Relaxed surfaces of Mg2BN2Cl (C2/c)

Miller indices refer to the conventional cell with roughly a = 9.0 Å, b = 6.5 Å, c = 6.3 Å, beta = 110.0°. A slab's termination, or an adsorbate's site, needn't be the most stable one. Unless it was free, the lattice is the bulk crystal's, which may come from another functional.

A (001) slab (4 B, 4 Cl, 8 Mg and 8 N atoms), relaxed in r2SCAN:
24
Lattice="5.5628 0 0 -1.7793 5.2706 0 0 0 24.5472" pbc="T T F"
N 0.12 3.091 7.457
Cl 2.702 1.188 7.57
Mg 5.089 1.238 7.667
B -0.881 3.891 7.748
N 3.618 4.613 8.148
Mg 1.915 3.438 8.212
Mg 3.689 4.553 10.227
N 1.944 3.452 10.344
Cl 4.614 1.594 10.674
B 0.902 4.162 10.773
N -0.117 4.915 11.198
Mg 2.191 1.659 11.266
N 2.058 1.678 13.349
Mg -0.25 4.935 13.281
B 1.039 2.432 13.774
Cl 2.89 5 13.873
N -0.003 3.141 14.203
Mg 3.815 2.04 14.32
Mg 0.026 3.156 16.335
N 3.886 1.98 16.4
B 2.821 2.703 16.8
Mg 4.194 0.084 16.88
Cl 1.018 0.134 16.977
N 1.821 3.502 17.091

A (11-1) slab (6 B, 6 Cl, 12 Mg and 12 N atoms), relaxed in r2SCAN:
36
Lattice="5.5628 0 0 -0.0538 7.2709 0 0 0 26.4245" pbc="T T F"
Cl 1.906 4.885 6.822
Mg 3.995 5.54 7.62
N 0.948 1.525 7.892
B 5.456 0.796 8.139
N 4.391 0.02 8.485
Mg 1.034 3.368 8.666
Mg 2.633 1.004 8.843
N 4.825 4.369 9.041
B 3.827 3.577 9.458
N 2.767 2.855 9.809
Mg 4.991 6.147 10.168
Cl 1.845 6.434 10.344
Cl 0.081 2.162 11.586
Mg 2.478 2.708 11.827
N 4.705 5.97 12.188
B 3.671 5.213 12.562
N 2.663 4.44 12.974
Mg 4.797 0.519 13.208
Mg 0.883 5.423 13.217
N 3.017 1.502 13.451
B 2.009 0.729 13.862
N 0.921 7.243 14.236
Mg 3.202 3.234 14.598
Cl 0.036 3.78 14.839
Cl 3.781 6.779 16.081
Mg 0.636 7.066 16.256
N 2.913 3.087 16.615
B 1.853 2.365 16.966
N 0.855 1.573 17.383
Mg 3.047 4.938 17.581
Mg 4.646 2.574 17.758
N 1.289 5.922 17.94
B 0.224 5.146 18.286
N 4.732 4.417 18.532
Mg 1.685 0.402 18.805
Cl 3.774 1.056 19.603

A (110) slab (4 B, 4 Cl, 8 Mg and 8 N atoms), relaxed in r2SCAN:
24
Lattice="5.5628 0 0 -1.8331 6.2416 0 0 0 23.4041" pbc="T T F"
Cl 3.533 1.278 7.063
Mg 1.326 0.683 7.506
N -0.746 5.014 7.814
B 3.751 4.697 8.523
Mg 0.819 4.094 8.609
N 0.912 2.053 8.917
N 2.716 4.361 9.32
B -0.114 1.715 9.694
Mg 2.747 2.353 9.845
N 4.439 1.424 10.511
Mg 2.518 5.626 10.909
Cl 0.079 5.064 11.115
Cl 1.871 2.289 12.289
Mg 4.996 1.727 12.495
N 3.074 5.929 12.893
Mg -0.797 5 13.559
B 2.064 5.638 13.71
N -0.765 2.992 14.084
N 1.038 5.3 14.487
Mg 1.131 3.259 14.795
B 3.763 2.656 14.881
N 2.697 2.339 15.59
Mg 2.458 0.428 15.898
Cl -1.583 6.075 16.342
